Relaxed structures from a DFT study of an adatom of S on free-standing monolayer 1T-ZrS2

They can include metastable forms and reference structures, such as a clean host or a free molecule. Learned potentials proposed many of the starting structures, and made any amorphous part.

A slab (S73Zr36, charge +2), relaxed in r2SCAN+rVV10:
109
Lattice="22.0701 0 0 -11.035 19.1132 0 0 0 19" pbc="T T F"
S 0 4.265 7.448
S 9.207 13.688 7.416
S 12.864 13.688 7.414
S 5.574 1.111 7.535
S 16.497 1.11 7.539
S 3.73 4.248 7.511
S 18.341 4.247 7.514
S 5.548 7.418 7.501
S 9.209 7.381 7.544
S 12.864 7.381 7.545
S 16.524 7.416 7.502
S -1.851 7.451 7.455
S 1.852 7.451 7.455
S 11.036 10.54 7.487
S -3.688 10.638 7.474
S 3.69 10.639 7.476
S 7.366 10.586 7.487
S 14.706 10.584 7.485
S 0.001 10.655 7.47
S -5.526 13.833 7.5
S -1.841 13.84 7.508
S 1.844 13.841 7.511
S 5.528 13.835 7.505
S 1.79 1.036 7.57
S 20.281 1.034 7.572
S 9.186 1.062 7.629
S 12.887 1.062 7.631
S 7.374 4.221 7.596
S 11.037 4.213 7.621
S 14.699 4.22 7.599
S -7.416 17.044 7.578
S -3.695 17.03 7.585
S 0.002 17.023 7.579
S 3.698 17.03 7.589
S 7.417 17.044 7.583
S 11.035 17.074 7.58
Zr 9.239 15.736 8.762
Zr 12.834 15.735 8.76
Zr 3.808 0.137 8.85
Zr 18.263 0.136 8.855
Zr -1.857 3.266 8.89
Zr 1.859 3.266 8.889
Zr -3.67 6.411 8.911
Zr 0.001 6.416 8.884
Zr 3.672 6.411 8.909
Zr -5.506 9.547 8.914
Zr 5.508 9.547 8.914
Zr -1.835 9.583 8.895
Zr 1.837 9.583 8.896
Zr 11.036 12.61 8.935
Zr -7.319 12.686 8.922
Zr 7.321 12.686 8.926
Zr -3.674 12.751 8.921
Zr 0.001 12.753 8.943
Zr 3.676 12.751 8.925
Zr 11.036 0.002 9.047
Zr 7.367 6.379 8.993
Zr 11.036 6.352 9.034
Zr 14.705 6.379 8.994
Zr 9.188 9.511 8.953
Zr 12.884 9.511 8.953
Zr -5.542 15.921 8.985
Zr -1.844 15.919 8.978
Zr 1.846 15.919 8.981
Zr 5.544 15.921 8.991
Zr 0.002 0.144 9.1
Zr 9.203 3.189 9.081
Zr 12.869 3.189 9.083
Zr 5.546 3.259 9.068
Zr 16.526 3.258 9.072
Zr -3.633 19.098 9.091
Zr 3.635 19.098 9.095
S -1.825 5.341 10.345
S 1.827 5.342 10.344
S 0.001 8.512 10.333
S -7.422 14.828 10.335
S 7.425 14.829 10.339
S 11.037 14.787 10.301
S 3.642 2.126 10.391
S 18.431 2.126 10.394
S 0.001 2.271 10.393
S 5.483 5.358 10.433
S 16.59 5.358 10.436
S -3.661 8.512 10.354
S 3.663 8.511 10.354
S 7.338 8.508 10.399
S 11.036 8.502 10.417
S 14.735 8.508 10.4
S -5.513 11.674 10.366
S -1.845 11.684 10.36
S 1.845 11.684 10.362
S 5.515 11.674 10.369
S 9.19 11.655 10.371
S 12.883 11.655 10.369
S -3.707 14.857 10.401
S 0 14.858 10.408
S 3.708 14.857 10.405
S -5.613 18.079 10.416
S 5.614 18.08 10.422
S 7.334 2.129 10.497
S 11.035 2.111 10.51
S 14.737 2.13 10.5
S 9.182 5.329 10.476
S 12.89 5.329 10.477
S -9.271 17.804 10.54
S 9.276 17.805 10.543
S -1.843 18.024 10.487
S 1.844 18.024 10.49
S 11.039 18.229 11.586

A slab (S73Zr36, charge +2), relaxed in r2SCAN+rVV10:
109
Lattice="22.0701 0 0 -11.035 19.1132 0 0 0 19" pbc="T T F"
S 20.235 1.066 7.721
S 3.837 4.34 7.694
S 18.305 4.285 7.745
S 11.022 16.895 7.746
S 1.794 1.078 7.761
S 5.521 1.09 7.785
S 9.204 1.097 7.815
S 12.865 1.091 7.813
S 16.522 1.085 7.77
S -0.009 4.198 7.767
S 7.418 4.292 7.849
S -1.88 7.434 7.783
S 1.864 7.422 7.787
S -3.704 10.61 7.818
S -0.001 10.612 7.779
S 3.712 10.608 7.818
S -5.538 13.787 7.818
S -1.849 13.799 7.787
S 1.844 13.797 7.784
S 5.537 13.782 7.815
S -7.377 16.954 7.784
S -3.684 16.992 7.779
S -0.003 16.997 7.783
S 3.674 16.987 7.775
S 7.361 16.951 7.772
S 11.042 4.28 7.879
S 14.692 4.277 7.852
S 9.22 7.448 7.914
S 12.871 7.444 7.912
S 16.53 7.433 7.863
S 5.584 7.465 7.852
S 7.388 10.609 7.881
S 11.042 10.612 7.914
S 14.693 10.608 7.878
S 9.21 13.772 7.856
S 12.861 13.786 7.865
Zr 2.012 3.282 8.911
Zr 20.069 3.238 9.039
Zr 10.999 18.947 9.036
Zr 7.32 19.093 9.139
Zr 5.622 3.216 9.231
Zr -0.033 6.417 9.167
Zr 3.754 6.444 9.233
Zr -1.841 9.581 9.221
Zr 1.842 9.58 9.211
Zr -3.674 12.745 9.242
Zr 0 12.749 9.218
Zr 3.671 12.75 9.235
Zr -5.497 15.916 9.221
Zr -1.833 15.924 9.218
Zr 1.83 15.923 9.217
Zr 5.493 15.921 9.216
Zr -7.333 19.064 9.166
Zr -3.657 19.105 9.209
Zr 0.003 19.104 9.233
Zr 3.66 19.097 9.215
Zr 9.234 3.186 9.312
Zr 12.859 3.186 9.296
Zr 16.477 3.178 9.262
Zr 14.702 6.382 9.343
Zr 18.358 6.42 9.298
Zr -5.527 9.571 9.299
Zr 5.535 9.588 9.315
Zr -7.349 12.728 9.299
Zr 7.348 12.729 9.298
Zr 11.039 12.728 9.347
Zr 9.15 15.865 9.266
Zr 12.9 15.875 9.3
Zr 7.406 6.4 9.356
Zr 11.051 6.381 9.363
Zr 9.212 9.567 9.365
Zr 12.875 9.557 9.367
S 3.702 2.118 10.598
S 18.424 2.117 10.606
S -1.818 5.237 10.603
S 1.843 5.332 10.601
S 0.002 8.467 10.644
S -9.249 18.11 10.602
S -5.54 18.068 10.643
S 5.536 18.063 10.636
S 9.207 18.086 10.607
S 7.351 2.108 10.693
S 11.045 2.094 10.726
S 14.724 2.094 10.704
S 5.504 5.301 10.702
S 16.576 5.283 10.723
S -3.649 8.498 10.713
S 3.661 8.498 10.695
S -5.495 11.694 10.723
S -1.828 11.677 10.67
S 1.828 11.674 10.665
S 5.496 11.705 10.728
S -7.339 14.891 10.714
S -3.676 14.878 10.67
S -0.003 14.865 10.659
S 3.67 14.875 10.667
S 7.335 14.891 10.707
S 11.024 14.901 10.726
S -1.85 18.047 10.663
S 1.842 18.042 10.666
S 9.203 5.293 10.781
S 12.889 5.287 10.774
S 7.346 8.508 10.782
S 11.043 8.499 10.806
S 14.741 8.5 10.774
S 9.183 11.704 10.776
S 12.893 11.702 10.776
S -0.534 1.82 11.135
S 1.175 2.81 11.306

A slab (S73Zr36, charge +2, net moment 2 μB), relaxed in r2SCAN+rVV10:
109
Lattice="22.0701 0 0 -11.035 19.1132 0 0 0 19" pbc="T T F"
S 1.804 1.084 7.097
S 5.539 1.09 7.144
S 16.534 1.09 7.143
S 20.27 1.084 7.097
S 0.001 4.205 7.096
S 3.814 4.326 7.062
S 18.259 4.326 7.062
S -1.872 7.438 7.142
S 1.875 7.438 7.141
S 0.001 10.619 7.142
S 11.037 16.836 7.063
S -7.369 16.96 7.145
S -3.678 16.991 7.145
S 3.68 16.991 7.143
S 7.372 16.96 7.143
S 9.203 1.091 7.183
S 12.869 1.091 7.183
S 7.385 4.276 7.221
S 11.036 4.277 7.24
S 14.688 4.277 7.222
S 5.557 7.443 7.22
S 16.516 7.443 7.222
S -3.705 10.612 7.183
S 3.708 10.611 7.181
S 7.384 10.605 7.239
S 14.69 10.606 7.241
S -5.538 13.786 7.184
S -1.845 13.802 7.154
S 1.846 13.802 7.153
S 5.54 13.786 7.181
S 9.209 13.768 7.221
S 12.865 13.768 7.222
S 0.001 16.998 7.154
S 9.21 7.441 7.278
S 12.864 7.441 7.279
S 11.036 10.606 7.279
Zr 2.041 3.303 8.324
Zr 20.032 3.303 8.325
Zr 11.037 18.883 8.326
Zr 0.001 6.392 8.514
Zr -7.339 19.106 8.518
Zr 7.343 19.105 8.516
Zr 5.601 3.181 8.645
Zr 16.472 3.181 8.644
Zr -3.714 6.446 8.644
Zr 3.716 6.446 8.643
Zr -1.831 9.576 8.579
Zr 1.834 9.576 8.577
Zr -3.669 12.748 8.604
Zr 3.672 12.748 8.601
Zr 0.002 12.751 8.589
Zr -9.148 15.86 8.645
Zr -5.497 15.926 8.581
Zr -1.831 15.925 8.59
Zr 1.834 15.925 8.589
Zr 5.5 15.926 8.579
Zr 9.152 15.859 8.644
Zr -3.665 19.099 8.58
Zr 0.002 19.106 8.604
Zr 3.668 19.099 8.579
Zr 9.22 3.187 8.662
Zr 12.853 3.187 8.662
Zr 7.377 6.383 8.71
Zr 11.036 6.379 8.729
Zr 14.695 6.383 8.712
Zr -5.528 9.577 8.663
Zr 5.531 9.577 8.66
Zr 9.203 9.554 8.73
Zr 12.87 9.554 8.729
Zr -7.344 12.723 8.663
Zr 7.347 12.723 8.661
Zr 11.037 12.72 8.711
S 3.61 2.152 9.942
S 18.462 2.152 9.941
S -1.826 5.237 9.941
S 1.829 5.238 9.94
S -9.253 18.099 9.943
S 9.255 18.099 9.942
S 0.003 2.125 10.023
S 0.002 8.457 10.001
S -1.827 11.676 10.033
S 1.831 11.676 10.032
S -3.676 14.878 10.035
S 0.002 14.867 10.031
S 3.68 14.878 10.032
S -1.847 18.047 10.034
S 1.851 18.046 10.033
S -5.55 18.072 10.005
S 5.552 18.072 10.002
S 7.35 2.097 10.076
S 11.037 2.098 10.089
S 14.724 2.096 10.075
S 5.493 5.296 10.083
S 9.191 5.288 10.139
S 12.882 5.287 10.139
S 16.58 5.295 10.084
S -3.647 8.503 10.075
S 3.65 8.503 10.074
S 7.334 8.502 10.138
S 14.738 8.502 10.139
S -5.493 11.695 10.09
S 5.496 11.695 10.087
S 9.18 11.699 10.139
S 12.892 11.698 10.14
S -7.335 14.889 10.077
S 7.337 14.889 10.075
S 11.036 14.897 10.084
S 11.036 8.496 10.171
S 0.004 2.128 11.938

A slab (S73Zr36), relaxed in r2SCAN+rVV10:
109
Lattice="22.0701 0 0 -11.035 19.1132 0 0 0 19" pbc="T T F"
S 7.371 4.232 7.648
S 1.825 7.432 7.623
S 5.528 7.428 7.615
S 9.216 7.428 7.647
S -0.021 10.632 7.629
S 3.673 10.632 7.624
S 5.502 1.044 7.704
S 9.211 1.048 7.683
S -0.038 4.22 7.725
S 3.691 4.249 7.654
S 11.066 4.23 7.681
S -1.87 7.424 7.672
S 12.893 7.427 7.681
S 16.558 7.421 7.701
S -3.699 10.63 7.663
S 7.362 10.607 7.653
S 11.044 10.64 7.702
S 14.707 10.636 7.69
S -5.545 13.821 7.697
S -1.859 13.818 7.663
S 1.833 13.837 7.672
S 5.522 13.851 7.724
S -3.697 16.988 7.691
S 0.013 16.992 7.702
S 12.92 1.043 7.752
S 1.848 1.082 7.781
S 14.753 4.218 7.751
S 18.402 4.209 7.788
S 9.184 13.784 7.774
S 12.841 13.856 7.784
S -7.418 16.994 7.786
S 3.717 17.001 7.788
S 16.717 0.967 8.022
S 20.15 0.959 8.041
S 7.403 17.113 8.037
S 10.932 17.052 8.012
Zr 1.828 9.564 9.049
Zr 7.381 0.006 9.119
Zr 5.538 3.197 9.109
Zr 9.21 3.183 9.105
Zr 1.871 3.251 9.143
Zr -0.008 6.392 9.087
Zr 3.685 6.389 9.058
Zr 7.366 6.366 9.069
Zr 11.046 6.361 9.104
Zr 5.505 9.541 9.058
Zr 9.197 9.533 9.107
Zr 12.882 9.532 9.118
Zr -5.52 9.558 9.12
Zr -1.847 9.562 9.083
Zr -7.359 12.745 9.145
Zr -3.682 12.745 9.116
Zr -0.008 12.748 9.083
Zr 3.656 12.74 9.088
Zr 7.315 12.68 9.141
Zr -5.522 15.929 9.146
Zr -1.842 15.931 9.121
Zr 3.73 0.008 9.226
Zr 12.885 3.18 9.164
Zr 14.73 6.354 9.151
Zr 18.381 6.373 9.173
Zr 11.054 12.692 9.224
Zr 1.832 15.937 9.175
Zr 0.023 19.109 9.152
Zr 14.755 0.012 9.251
Zr 0.11 0.119 9.283
Zr 16.563 3.144 9.25
Zr -1.846 3.213 9.261
Zr 9.148 15.77 9.27
Zr 5.491 15.921 9.26
Zr 12.867 15.93 9.314
Zr 7.485 19.041 9.818
S 5.522 5.335 10.517
S 9.189 5.314 10.531
S 1.862 5.382 10.542
S 0.005 8.521 10.516
S 3.666 8.503 10.499
S 7.338 8.479 10.517
S 11.031 8.479 10.55
S 5.468 11.626 10.541
S -1.839 11.681 10.534
S 1.82 11.664 10.517
S 7.369 2.135 10.551
S 11.019 2.129 10.579
S 3.719 2.179 10.589
S 12.862 5.322 10.578
S -1.811 5.389 10.615
S 16.546 5.365 10.629
S -3.67 8.53 10.563
S 14.715 8.506 10.569
S 9.169 11.619 10.587
S 12.897 11.644 10.606
S -5.511 11.681 10.566
S -7.318 14.843 10.641
S -0.025 14.842 10.564
S 3.625 14.803 10.615
S -3.675 14.86 10.567
S -5.475 18.05 10.608
S -1.848 18.045 10.571
S 1.789 18.031 10.63
S 14.676 2.146 10.673
S 0.097 2.3 10.687
S 7.259 14.697 10.683
S 11.051 14.784 10.707
S -9.117 18.076 10.711
S 18.376 2.31 10.825
S 5.351 17.973 10.824
S 8.559 17.225 11.378
S 9.592 19.026 11.385

A slab (S73Zr36), relaxed in r2SCAN+rVV10:
109
Lattice="22.0701 0 0 -11.035 19.1132 0 0 0 19" pbc="T T F"
S 5.545 1.127 7.338
S 9.198 1.08 7.299
S 12.884 1.065 7.282
S 16.576 1.052 7.331
S 14.723 4.242 7.289
S 18.414 4.233 7.329
S 11.027 4.257 7.302
S -1.82 7.417 7.303
S 1.838 7.419 7.332
S 5.513 7.428 7.341
S 9.186 7.438 7.326
S 12.862 7.435 7.296
S 16.557 7.424 7.276
S -3.675 10.615 7.263
S 0.009 10.613 7.279
S 3.683 10.618 7.307
S 7.358 10.626 7.337
S 11.019 10.637 7.347
S 14.701 10.611 7.289
S -5.534 13.825 7.299
S -1.837 13.807 7.26
S 1.85 13.804 7.282
S 5.528 13.817 7.331
S 12.834 13.755 7.333
S -3.701 16.999 7.304
S 0.006 16.993 7.27
S 3.701 16.984 7.307
S 0.022 4.225 7.389
S 3.663 4.225 7.414
S 7.335 4.254 7.356
S 9.207 13.834 7.409
S -7.419 17.027 7.439
S 7.388 16.984 7.391
S 1.718 1.002 7.623
S 20.366 0.984 7.593
S 11.029 17.127 7.625
Zr 11.054 0.005 8.711
Zr 14.725 -0.002 8.744
Zr 3.779 0.109 8.739
Zr 12.881 3.185 8.723
Zr -3.668 6.364 8.739
Zr 14.719 6.368 8.718
Zr -5.51 9.54 8.701
Zr 12.878 9.544 8.749
Zr -1.838 9.556 8.715
Zr 1.835 9.56 8.743
Zr -3.673 12.741 8.694
Zr 0.002 12.742 8.71
Zr 3.674 12.747 8.744
Zr 12.83 15.787 8.744
Zr -1.834 15.926 8.699
Zr 1.841 15.93 8.722
Zr 18.405 0.017 8.815
Zr 9.21 3.192 8.759
Zr 16.553 3.188 8.758
Zr 20.226 3.168 8.813
Zr -0.012 6.37 8.796
Zr 3.661 6.383 8.783
Zr 7.363 6.386 8.78
Zr 11.043 6.368 8.756
Zr 9.187 9.546 8.773
Zr 5.508 9.563 8.76
Zr -7.329 12.709 8.757
Zr 7.338 12.753 8.778
Zr -5.515 15.926 8.795
Zr 5.513 15.942 8.798
Zr -3.635 19.108 8.764
Zr 1.825 3.196 8.895
Zr 5.541 3.237 8.868
Zr 11.002 12.698 8.859
Zr 9.179 15.937 8.895
Zr -10.994 19.092 9.421
S -1.843 11.688 10.145
S -0.008 14.865 10.15
S 7.399 2.119 10.224
S 11.052 2.117 10.173
S 14.699 2.128 10.179
S 18.345 2.153 10.248
S 9.21 5.313 10.204
S 12.886 5.306 10.172
S 16.543 5.324 10.176
S -1.866 5.361 10.227
S -3.68 8.51 10.158
S -0.012 8.527 10.189
S 3.667 8.52 10.207
S 7.349 8.503 10.217
S 11.043 8.487 10.198
S 14.729 8.488 10.164
S 12.901 11.648 10.214
S -5.489 11.663 10.159
S 1.823 11.691 10.172
S 5.494 11.681 10.205
S 9.168 11.658 10.248
S -7.327 14.798 10.206
S -3.652 14.851 10.166
S 3.647 14.861 10.192
S -1.809 18.037 10.167
S 1.827 18.048 10.165
S -5.446 18.061 10.206
S 5.461 18.051 10.23
S 3.719 2.115 10.3
S 5.524 5.349 10.255
S 1.84 5.372 10.269
S 7.306 14.835 10.268
S 11.064 14.834 10.299
S -0.043 2.351 10.412
S -8.845 17.851 10.373
S 8.979 17.978 10.413
S -10.149 18.603 11.74

A slab (S73Zr36, charge +1, net moment 1 μB), relaxed in r2SCAN+rVV10:
109
Lattice="22.0701 0 0 -11.035 19.1132 0 0 0 19" pbc="T T F"
S 5.565 1.131 7.33
S 1.831 7.424 7.35
S -3.687 10.613 7.322
S -0.001 10.618 7.318
S 3.68 10.623 7.333
S 12.838 13.725 7.333
S -5.541 13.812 7.342
S -1.845 13.812 7.308
S 1.844 13.813 7.326
S 0.003 17.004 7.336
S 9.195 1.08 7.37
S 12.889 1.07 7.375
S 16.579 1.061 7.428
S -0.005 4.224 7.413
S 3.683 4.237 7.406
S 7.357 4.249 7.397
S 11.039 4.249 7.391
S 14.728 4.235 7.398
S 18.401 4.225 7.417
S -1.84 7.415 7.355
S 5.526 7.428 7.362
S 9.205 7.428 7.379
S 12.871 7.424 7.385
S 16.55 7.414 7.361
S 7.367 10.62 7.366
S 11.032 10.618 7.395
S 14.697 10.604 7.356
S 5.527 13.823 7.363
S 9.209 13.809 7.417
S -7.428 17.028 7.437
S -3.697 17.01 7.351
S 3.699 17.002 7.374
S 7.383 17.009 7.435
S 1.731 1.003 7.576
S 20.335 1.001 7.616
S 11.042 17.115 7.597
Zr 3.819 0.135 8.679
Zr -3.668 12.742 8.744
Zr 12.838 15.732 8.692
Zr 11.06 0.003 8.789
Zr 9.213 3.195 8.839
Zr 12.88 3.186 8.83
Zr -3.671 6.372 8.818
Zr -0.006 6.381 8.816
Zr 3.664 6.398 8.791
Zr 7.367 6.391 8.817
Zr 11.045 6.365 8.839
Zr 14.717 6.365 8.822
Zr 9.184 9.537 8.817
Zr 12.876 9.534 8.83
Zr 16.564 9.532 8.773
Zr -1.837 9.56 8.761
Zr 1.834 9.566 8.769
Zr 5.507 9.564 8.779
Zr -7.314 12.684 8.814
Zr 0.002 12.743 8.752
Zr 3.671 12.745 8.775
Zr 7.33 12.743 8.803
Zr -5.52 15.927 8.797
Zr -1.835 15.919 8.751
Zr 1.839 15.926 8.775
Zr 5.51 15.93 8.837
Zr -3.612 19.106 8.826
Zr 3.682 19.108 8.837
Zr 18.382 0.015 8.895
Zr 1.844 3.216 8.854
Zr 16.546 3.192 8.876
Zr 20.217 3.196 8.882
Zr 5.55 3.26 8.885
Zr 10.991 12.672 8.891
Zr 9.183 15.906 8.867
Zr 0.01 0.016 9.281
S -3.671 8.518 10.226
S -0.003 8.522 10.221
S 3.668 8.515 10.224
S 14.732 8.498 10.248
S -5.492 11.675 10.222
S -1.843 11.691 10.193
S 1.825 11.688 10.206
S 5.495 11.678 10.23
S -7.37 14.835 10.212
S -3.679 14.864 10.204
S -0.013 14.862 10.2
S 3.654 14.855 10.235
S -1.829 18.032 10.234
S 1.822 18.036 10.242
S -5.523 18.079 10.213
S 3.713 2.102 10.274
S 7.371 2.118 10.269
S 11.04 2.109 10.259
S 14.7 2.117 10.284
S 18.373 2.143 10.332
S 5.512 5.348 10.277
S 9.193 5.317 10.269
S 12.88 5.309 10.27
S 16.556 5.331 10.275
S -1.841 5.358 10.282
S 1.85 5.352 10.267
S 7.34 8.504 10.251
S 11.03 8.493 10.266
S 9.164 11.661 10.283
S 12.894 11.664 10.264
S 7.333 14.835 10.282
S 11.077 14.84 10.284
S 5.48 18.035 10.298
S 0.01 2.313 10.409
S 9.044 17.953 10.425
S -8.895 17.866 10.506
S -10.336 18.574 11.692

A slab (S73Zr36, charge +1, net moment 1 μB), relaxed in r2SCAN+rVV10:
109
Lattice="22.0701 0 0 -11.035 19.1132 0 0 0 19" pbc="T T F"
S 1.894 1.093 7.719
S 7.398 4.231 7.737
S -0.019 4.251 7.694
S 3.729 4.259 7.671
S -1.886 7.443 7.72
S 1.837 7.442 7.653
S 5.553 7.421 7.672
S -0.035 10.638 7.693
S 3.676 10.62 7.664
S 7.38 10.573 7.701
S 9.198 13.735 7.748
S 1.814 13.836 7.721
S 5.512 13.816 7.716
S 5.519 1.045 7.764
S 9.22 1.054 7.787
S 11.081 4.23 7.81
S 18.362 4.227 7.816
S 9.239 7.418 7.756
S 12.895 7.425 7.814
S 16.533 7.432 7.806
S -3.719 10.638 7.764
S 11.052 10.625 7.801
S 14.697 10.636 7.814
S -5.556 13.819 7.802
S -1.877 13.822 7.755
S -7.412 16.989 7.843
S -3.703 16.989 7.786
S -0.002 17.004 7.787
S 3.69 17.022 7.818
S 20.163 0.993 7.922
S 12.92 1.054 7.856
S 14.746 4.22 7.866
S 12.842 13.841 7.861
S 7.384 17.076 7.932
S 16.67 0.996 8.019
S 10.937 17.04 7.961
Zr 0.133 0.155 9.137
Zr 1.891 3.275 9.114
Zr -0.002 6.409 9.1
Zr 3.694 6.396 9.093
Zr 5.504 9.531 9.111
Zr 1.825 9.566 9.089
Zr 3.645 12.727 9.113
Zr 7.305 12.651 9.146
Zr 7.385 0.006 9.209
Zr -1.825 3.241 9.192
Zr 5.547 3.201 9.171
Zr 9.213 3.183 9.22
Zr -3.682 6.385 9.225
Zr 7.372 6.363 9.159
Zr 11.046 6.358 9.24
Zr 9.198 9.524 9.208
Zr 12.885 9.53 9.248
Zr -5.521 9.564 9.237
Zr -1.851 9.57 9.158
Zr -3.688 12.748 9.221
Zr -0.017 12.746 9.153
Zr 9.129 15.733 9.157
Zr -5.529 15.929 9.238
Zr -1.847 15.928 9.211
Zr 1.824 15.925 9.222
Zr 5.478 15.889 9.209
Zr 3.744 0.013 9.256
Zr 14.733 0.001 9.322
Zr 12.883 3.181 9.298
Zr 16.56 3.167 9.333
Zr 14.728 6.361 9.28
Zr 11.057 12.679 9.291
Zr -7.363 12.752 9.256
Zr 12.847 15.944 9.34
Zr 0.015 19.106 9.257
Zr 7.439 19.066 9.592
S 1.855 5.361 10.549
S 3.662 8.498 10.543
S 7.35 2.136 10.639
S 3.685 2.185 10.604
S 0.097 2.262 10.613
S 5.504 5.334 10.578
S 9.177 5.313 10.646
S -1.79 5.351 10.618
S -3.655 8.514 10.647
S 0.015 8.504 10.56
S 7.322 8.484 10.597
S 5.474 11.64 10.57
S 9.145 11.646 10.64
S -1.831 11.679 10.618
S 1.833 11.662 10.563
S 7.284 14.719 10.637
S -0.011 14.842 10.635
S 3.659 14.806 10.627
S 11.021 2.117 10.696
S 12.872 5.317 10.71
S 16.581 5.342 10.716
S 11.021 8.488 10.671
S 14.719 8.507 10.697
S -5.518 11.69 10.678
S 12.869 11.67 10.712
S -7.363 14.878 10.717
S -3.684 14.872 10.664
S 10.964 14.851 10.711
S -1.852 18.045 10.667
S 1.819 18.016 10.704
S -9.21 18.131 10.693
S -5.509 18.07 10.68
S 14.714 2.121 10.762
S 18.456 2.228 10.792
S 5.456 17.952 10.797
S 8.532 17.27 11.347
S 9.552 19.01 11.338

A slab (S73Zr36, charge +1, net moment 1 μB), relaxed in r2SCAN+rVV10:
109
Lattice="22.0701 0 0 -11.035 19.1132 0 0 0 19" pbc="T T F"
S 1.941 1.135 7.123
S 16.469 1.111 7.125
S 20.231 1.058 7.101
S 9.184 13.679 7.123
S 7.362 16.993 7.102
S 11.004 17.008 7.124
S 5.54 1.084 7.231
S 9.199 1.081 7.246
S 12.861 1.077 7.232
S 0.028 4.262 7.182
S 3.705 4.265 7.241
S 14.694 4.253 7.232
S 18.368 4.257 7.178
S -1.837 7.439 7.193
S 1.858 7.434 7.225
S 12.859 7.422 7.245
S 16.537 7.431 7.211
S -3.681 10.618 7.201
S 0.005 10.617 7.209
S 3.688 10.603 7.225
S 7.356 10.588 7.241
S 11.028 10.588 7.231
S 14.701 10.604 7.209
S -5.516 13.804 7.183
S -1.839 13.808 7.202
S 1.836 13.801 7.194
S 5.519 13.774 7.184
S 12.863 13.784 7.173
S -7.344 17.01 7.172
S -3.671 17.008 7.209
S -0.006 17.005 7.213
S 3.659 17.006 7.179
S 7.367 4.255 7.273
S 11.028 4.252 7.27
S 5.532 7.426 7.258
S 9.195 7.421 7.273
Zr 0.126 0.093 8.41
Zr 18.273 0.069 8.413
Zr 9.179 15.77 8.409
Zr -1.836 3.199 8.567
Zr -3.673 6.383 8.623
Zr -0.003 6.384 8.632
Zr -5.516 9.56 8.644
Zr -1.841 9.563 8.643
Zr -7.35 12.744 8.613
Zr -3.677 12.742 8.637
Zr -0.006 12.741 8.643
Zr 3.666 12.74 8.632
Zr -9.194 15.928 8.57
Zr -5.515 15.922 8.614
Zr -1.841 15.925 8.645
Zr 1.831 15.918 8.625
Zr 5.507 15.92 8.569
Zr 3.726 0 8.655
Zr 7.369 0.004 8.673
Zr 11.023 0.003 8.673
Zr 1.861 3.233 8.668
Zr 5.53 3.195 8.702
Zr 9.198 3.19 8.719
Zr 12.868 3.191 8.697
Zr 16.539 3.229 8.663
Zr 3.687 6.383 8.688
Zr 7.361 6.369 8.724
Zr 11.033 6.368 8.718
Zr 14.707 6.381 8.671
Zr 5.512 9.543 8.689
Zr 9.195 9.543 8.702
Zr 12.878 9.544 8.672
Zr 1.835 9.56 8.659
Zr 7.326 12.7 8.669
Zr 11.06 12.702 8.655
Zr 3.634 19.106 8.664
S 9.234 18.03 9.94
S -0.016 2.072 9.997
S 18.41 2.062 9.991
S -1.842 5.278 10.049
S -7.387 14.884 10.04
S 7.395 14.907 9.997
S 10.988 14.903 9.987
S -9.25 18.075 9.987
S 5.581 18.068 9.992
S 3.664 2.114 10.102
S 7.354 2.11 10.138
S 11.044 2.11 10.136
S 14.735 2.113 10.099
S 1.819 5.313 10.107
S 5.507 5.31 10.146
S 12.892 5.31 10.136
S 16.572 5.309 10.096
S -3.676 8.489 10.078
S -0.01 8.49 10.086
S 3.665 8.503 10.123
S 7.351 8.504 10.146
S 11.047 8.505 10.137
S 14.725 8.501 10.106
S -5.526 11.692 10.072
S -1.844 11.684 10.082
S 1.839 11.692 10.087
S 5.506 11.697 10.107
S 9.198 11.698 10.103
S 12.883 11.698 10.09
S -3.693 14.868 10.073
S 0.006 14.868 10.079
S 3.705 14.885 10.051
S -5.528 18.036 10.09
S -1.839 18.04 10.107
S 1.85 18.036 10.097
S 9.2 5.308 10.162
S 9.028 18.153 11.899
